Relaxed structures from a DFT study of one Li atom on free-standing pristine monolayer 1H-MoSe2

They can include metastable forms and reference structures, such as a clean host or a free molecule. Learned potentials proposed many of the starting structures, and made any amorphous part.

A slab (LiMo27Se54, net moment 1 μB), relaxed in r2SCAN+rVV10:
82
Lattice="14.8664 8.5831 0 -14.8664 8.5831 0 0 0 17" pbc="T T F"
Se -1.653 0.954 6.116
Se 1.657 0.957 6.085
Se -6.611 3.816 6.08
Se -3.309 3.812 6.084
Se 0.003 3.813 6.083
Se 3.306 3.816 6.079
Se 6.609 3.816 6.078
Se -11.564 6.68 6.085
Se -8.26 6.675 6.073
Se -4.956 6.675 6.073
Se -1.653 6.672 6.077
Se 1.651 6.676 6.073
Se 4.954 6.677 6.072
Se 8.257 6.681 6.084
Se 11.561 6.675 6.115
Se -9.909 9.538 6.078
Se -6.608 9.537 6.073
Se -3.304 9.533 6.078
Se -0.002 9.535 6.079
Se 3.302 9.538 6.072
Se 6.604 9.539 6.079
Se 9.904 9.54 6.085
Se -4.953 12.395 6.084
Se -1.653 12.39 6.086
Se 1.647 12.395 6.085
Se 4.951 12.4 6.078
Se -0.001 15.257 6.116
Mo 0.026 1.918 7.749
Mo 3.309 1.911 7.74
Mo -8.262 4.771 7.733
Mo -4.959 4.774 7.735
Mo -1.652 4.768 7.737
Mo 1.654 4.775 7.733
Mo 4.957 4.772 7.732
Mo 8.258 4.769 7.738
Mo -9.904 7.63 7.734
Mo -6.607 7.63 7.729
Mo -3.306 7.625 7.732
Mo 0.001 7.627 7.732
Mo 3.303 7.63 7.729
Mo 6.599 7.63 7.734
Mo 9.887 7.649 7.75
Mo -8.256 10.491 7.732
Mo -4.96 10.484 7.734
Mo -1.653 10.483 7.741
Mo 1.654 10.485 7.735
Mo 4.951 10.491 7.732
Mo 8.253 10.494 7.741
Mo 11.533 10.5 7.75
Mo -3.3 13.322 7.75
Mo 3.302 13.351 7.739
Mo -13.194 7.648 7.75
Mo 13.214 7.628 7.768
Mo -0.007 13.322 7.751
Se -1.652 1.003 9.398
Se 1.671 0.966 9.408
Se -6.614 3.824 9.391
Se -3.315 3.832 9.395
Se 0.009 3.832 9.395
Se 3.309 3.824 9.39
Se 6.604 3.814 9.389
Se -11.543 6.677 9.395
Se -8.255 6.677 9.389
Se -4.958 6.679 9.39
Se -1.653 6.678 9.389
Se 1.654 6.68 9.388
Se 4.95 6.677 9.389
Se 8.237 6.677 9.395
Se 11.518 6.651 9.398
Se -9.901 9.538 9.391
Se -6.61 9.533 9.389
Se -3.31 9.526 9.391
Se 0.003 9.527 9.391
Se 3.305 9.533 9.39
Se 6.595 9.538 9.391
Se 9.889 9.548 9.409
Se -4.966 12.38 9.395
Se -1.654 12.373 9.409
Se 1.661 12.38 9.397
Se 4.956 12.396 9.39
Se 0.041 15.234 9.4
Li 13.212 7.628 10.928

A slab (LiMo27Se54, net moment 1 μB), relaxed in r2SCAN+rVV10:
82
Lattice="14.8664 8.5831 0 -14.8664 8.5831 0 0 0 17" pbc="T T F"
Se -6.611 3.818 6.03
Se -3.311 3.815 6.037
Se -0.001 3.812 6.038
Se 3.309 3.816 6.036
Se 6.609 3.818 6.029
Se -11.564 6.676 6.04
Se -8.263 6.679 6.029
Se -4.959 6.676 6.026
Se -1.654 6.672 6.029
Se 1.651 6.673 6.029
Se 4.956 6.677 6.025
Se 8.26 6.68 6.029
Se 11.562 6.676 6.039
Se -9.908 9.54 6.034
Se -6.606 9.539 6.026
Se -3.305 9.534 6.026
Se -0.002 9.532 6.028
Se 3.303 9.535 6.026
Se 6.604 9.54 6.026
Se 9.906 9.54 6.035
Se -4.953 12.398 6.03
Se -1.65 12.392 6.035
Se 1.647 12.392 6.034
Se 4.951 12.398 6.03
Se -1.658 0.958 6.057
Se 1.655 0.959 6.057
Se -0.001 15.251 6.059
Mo -0.002 1.923 7.703
Mo -8.262 4.771 7.685
Mo -4.963 4.774 7.687
Mo -1.654 4.771 7.691
Mo 1.652 4.771 7.691
Mo 4.961 4.776 7.687
Mo 8.26 4.772 7.685
Mo -13.203 7.625 7.702
Mo -9.907 7.633 7.691
Mo -6.608 7.631 7.683
Mo -3.308 7.627 7.683
Mo -0.002 7.627 7.684
Mo 3.305 7.628 7.683
Mo 6.606 7.632 7.683
Mo 9.905 7.631 7.691
Mo 13.199 7.624 7.703
Mo -11.541 10.501 7.7
Mo -8.254 10.494 7.687
Mo -4.955 10.489 7.683
Mo -1.655 10.482 7.687
Mo 1.651 10.483 7.686
Mo 4.953 10.489 7.683
Mo 8.252 10.494 7.687
Mo 11.54 10.5 7.7
Mo -3.302 13.345 7.691
Mo -0.001 13.324 7.701
Mo 3.3 13.344 7.691
Se -6.614 3.82 9.342
Se -3.318 3.832 9.347
Se 3.316 3.832 9.346
Se 6.612 3.82 9.342
Se -11.548 6.667 9.349
Se -8.255 6.677 9.342
Se -4.96 6.68 9.341
Se -1.655 6.681 9.341
Se 1.653 6.682 9.341
Se 4.957 6.681 9.341
Se 8.253 6.678 9.342
Se 11.546 6.667 9.35
Se -9.89 9.539 9.348
Se -6.603 9.538 9.34
Se -3.309 9.531 9.341
Se -0.002 9.528 9.342
Se 3.306 9.532 9.34
Se 6.6 9.538 9.341
Se 9.887 9.537 9.349
Se -4.959 12.393 9.341
Se -1.661 12.377 9.349
Se 1.658 12.377 9.35
Se 4.957 12.392 9.341
Se -0.002 15.23 9.348
Se -1.676 0.968 9.351
Se 1.674 0.97 9.35
Se -0.001 3.832 9.351
Li 0.004 17.159 10.975

A slab (LiMo27Se54, net moment 1 μB), relaxed in r2SCAN+rVV10:
82
Lattice="14.8664 8.5831 0 -14.8664 8.5831 0 0 0 17" pbc="T T F"
Se -1.632 0.943 6.116
Se -6.591 3.805 6.076
Se -3.291 3.807 6.084
Se 0.018 3.802 6.116
Se 3.329 3.806 6.083
Se -8.244 6.666 6.075
Se -4.94 6.665 6.077
Se -1.637 6.661 6.082
Se 1.675 6.661 6.082
Se 4.978 6.665 6.076
Se 8.282 6.666 6.075
Se -13.196 9.525 6.115
Se -9.893 9.53 6.082
Se -6.589 9.525 6.07
Se -3.285 9.524 6.07
Se 0.019 9.521 6.075
Se 3.322 9.524 6.07
Se 6.627 9.526 6.07
Se 9.931 9.53 6.082
Se -8.238 12.388 6.076
Se -4.936 12.387 6.07
Se -1.632 12.383 6.076
Se 1.67 12.383 6.076
Se 4.974 12.386 6.07
Se -3.28 15.246 6.082
Se 0.019 15.24 6.084
Se 3.318 15.245 6.082
Mo -3.307 1.916 7.749
Mo -4.943 4.76 7.739
Mo -1.662 4.766 7.75
Mo 1.699 4.766 7.749
Mo 4.981 4.76 7.739
Mo -9.893 7.618 7.736
Mo -6.591 7.621 7.729
Mo -3.288 7.624 7.732
Mo 0.019 7.617 7.736
Mo 3.326 7.624 7.732
Mo 6.629 7.621 7.729
Mo 9.93 7.618 7.736
Mo -11.522 10.498 7.749
Mo -8.233 10.479 7.732
Mo -4.936 10.479 7.727
Mo -1.634 10.475 7.729
Mo 1.672 10.475 7.729
Mo 4.974 10.479 7.727
Mo 8.271 10.479 7.732
Mo -6.584 13.341 7.729
Mo -3.288 13.334 7.732
Mo 0.019 13.333 7.739
Mo 3.326 13.334 7.732
Mo 6.622 13.341 7.729
Mo -1.626 16.172 7.749
Mo 1.665 16.172 7.749
Mo 0.02 1.896 7.77
Se -3.307 3.816 9.408
Se 3.344 3.816 9.407
Se 0.019 3.853 9.399
Se -8.239 6.663 9.387
Se -4.943 6.674 9.388
Se -1.644 6.682 9.394
Se 1.681 6.682 9.393
Se 4.981 6.674 9.388
Se 8.276 6.663 9.387
Se -13.152 9.5 9.4
Se -9.871 9.525 9.393
Se -6.584 9.526 9.386
Se -3.287 9.529 9.386
Se 0.019 9.527 9.387
Se 3.325 9.529 9.386
Se 6.622 9.526 9.386
Se 9.909 9.526 9.393
Se 13.19 9.5 9.399
Se -8.228 12.387 9.388
Se -4.938 12.382 9.386
Se -1.638 12.375 9.388
Se 1.676 12.376 9.388
Se 4.976 12.382 9.386
Se 8.266 12.387 9.388
Se -3.294 15.229 9.393
Se 0.019 15.222 9.407
Se 3.333 15.229 9.393
Li 0.022 1.896 10.93

A slab (LiMo27Se54, net moment 1 μB), relaxed in r2SCAN+rVV10:
82
Lattice="14.8664 8.5831 0 -14.8664 8.5831 0 0 0 17" pbc="T T F"
Se -1.653 6.838 6.746
Se -13.074 9.455 6.744
Se 9.768 9.456 6.745
Se 3.309 3.8 6.843
Se 8.219 6.644 6.841
Se -8.237 6.662 6.843
Se -4.947 6.688 6.844
Se 1.64 6.688 6.844
Se 4.931 6.663 6.843
Se 11.546 6.678 6.843
Se -9.865 9.519 6.841
Se -6.592 9.538 6.837
Se 3.286 9.538 6.837
Se 6.559 9.519 6.842
Se -3.312 9.586 6.843
Se 0.007 9.586 6.843
Se -8.267 12.384 6.836
Se -4.965 12.411 6.836
Se -1.653 12.424 6.844
Se 1.66 12.41 6.836
Se 4.961 12.384 6.837
Se 8.252 12.384 6.844
Se 3.341 15.227 6.842
Se 0.015 15.261 6.843
Se -1.653 0.961 6.906
Se -3.299 3.811 6.907
Se -0.008 3.811 6.906
Mo 0.308 1.729 8.499
Li -1.653 2.86 8.501
Mo 4.952 4.75 8.499
Mo -4.989 4.787 8.501
Mo 1.684 4.787 8.5
Mo -1.653 5.125 8.501
Mo -13.164 7.615 8.499
Mo -9.882 7.612 8.5
Mo -6.591 7.637 8.501
Mo 3.285 7.637 8.5
Mo 6.576 7.612 8.5
Mo 9.859 7.616 8.499
Mo -3.291 7.681 8.501
Mo -0.015 7.68 8.501
Mo 11.253 10.312 8.499
Mo -11.526 10.453 8.499
Mo -8.235 10.484 8.5
Mo -4.963 10.516 8.501
Mo -1.653 10.526 8.501
Mo 1.657 10.515 8.501
Mo 4.929 10.484 8.5
Mo 8.22 10.453 8.5
Mo -6.627 13.334 8.5
Mo 3.321 13.333 8.5
Mo 6.608 13.333 8.501
Mo -3.32 13.363 8.5
Mo 0.014 13.363 8.5
Mo -1.653 16.175 8.499
Se -1.653 0.961 10.093
Se -3.299 3.81 10.094
Se -0.007 3.81 10.093
Se 3.309 3.8 10.156
Se 8.22 6.645 10.158
Se -8.237 6.663 10.158
Se -4.947 6.688 10.157
Se 1.641 6.687 10.157
Se 4.932 6.662 10.157
Se 11.546 6.679 10.156
Se -9.865 9.519 10.158
Se -6.593 9.539 10.164
Se 3.287 9.538 10.164
Se 6.56 9.519 10.159
Se -3.313 9.586 10.16
Se 0.007 9.586 10.159
Se -8.267 12.384 10.164
Se -4.965 12.411 10.164
Se -1.653 12.425 10.157
Se 1.659 12.411 10.165
Se 4.961 12.384 10.164
Se 8.252 12.383 10.157
Se 3.341 15.228 10.158
Se 0.015 15.262 10.156
Se -1.653 6.838 10.256
Se -13.075 9.456 10.254
Se 9.769 9.456 10.254

A slab (LiMo27Se54, net moment 1 μB), relaxed in r2SCAN+rVV10:
82
Lattice="14.8664 8.5831 0 -14.8664 8.5831 0 0 0 17" pbc="T T F"
Li -1.66 2.863 6.028
Se 0.025 3.828 7.646
Se -4.972 6.693 7.648
Se -1.653 6.694 7.648
Se 1.664 6.695 7.65
Se -13.202 9.529 7.645
Se 9.894 9.528 7.648
Se 13.215 9.507 7.647
Se 8.236 12.402 7.648
Se -3.315 15.238 7.649
Se -3.33 3.83 7.651
Se 3.324 3.818 7.651
Se 6.612 3.816 7.657
Se -8.268 6.681 7.655
Se 4.962 6.679 7.656
Se 8.257 6.671 7.655
Se -9.907 9.537 7.655
Se -6.611 9.543 7.657
Se -3.308 9.541 7.657
Se 0.002 9.54 7.655
Se 3.307 9.542 7.657
Se 6.601 9.538 7.657
Se -4.959 12.392 7.657
Se -1.652 12.389 7.656
Se 1.653 12.393 7.657
Se 4.948 12.397 7.657
Se 0.007 15.238 7.651
Se 3.305 15.255 7.656
Mo 0.012 1.901 9.294
Mo 3.305 1.907 9.306
Mo -8.268 4.772 9.311
Mo -4.981 4.782 9.297
Mo -1.649 4.783 9.295
Mo 1.671 4.783 9.298
Mo 4.963 4.772 9.311
Mo 8.259 4.768 9.314
Mo -9.915 7.632 9.313
Mo -6.615 7.635 9.311
Mo -3.312 7.629 9.307
Mo 0.003 7.632 9.307
Mo 3.31 7.634 9.311
Mo 6.61 7.63 9.313
Mo 9.91 7.624 9.307
Mo -8.261 10.493 9.314
Mo -4.958 10.489 9.314
Mo -1.651 10.487 9.313
Mo 1.652 10.489 9.315
Mo 4.954 10.492 9.314
Mo 8.254 10.498 9.307
Mo 11.551 10.48 9.295
Mo -3.305 13.343 9.311
Mo 0.001 13.343 9.311
Mo 3.3 13.35 9.314
Mo -1.655 16.187 9.298
Mo 1.651 16.211 9.306
Se -3.311 3.819 10.938
Se 0.006 3.817 10.941
Se 13.215 9.53 10.94
Se 1.648 0.955 10.959
Se -6.612 3.821 10.964
Se 3.307 3.82 10.961
Se 6.608 3.817 10.972
Se -11.567 6.677 10.968
Se -8.266 6.679 10.969
Se -4.964 6.676 10.963
Se -1.653 6.675 10.958
Se 1.656 6.678 10.963
Se 4.959 6.677 10.969
Se 8.263 6.676 10.969
Se -9.915 9.539 10.968
Se -6.611 9.538 10.971
Se -3.306 9.533 10.967
Se 0.001 9.532 10.969
Se 3.306 9.537 10.971
Se 6.609 9.54 10.967
Se 9.911 9.537 10.958
Se -4.956 12.395 10.971
Se -1.652 12.392 10.969
Se 1.65 12.396 10.972
Se 4.952 12.399 10.971
Se -3.304 15.253 10.963
Se -0.004 15.253 10.961
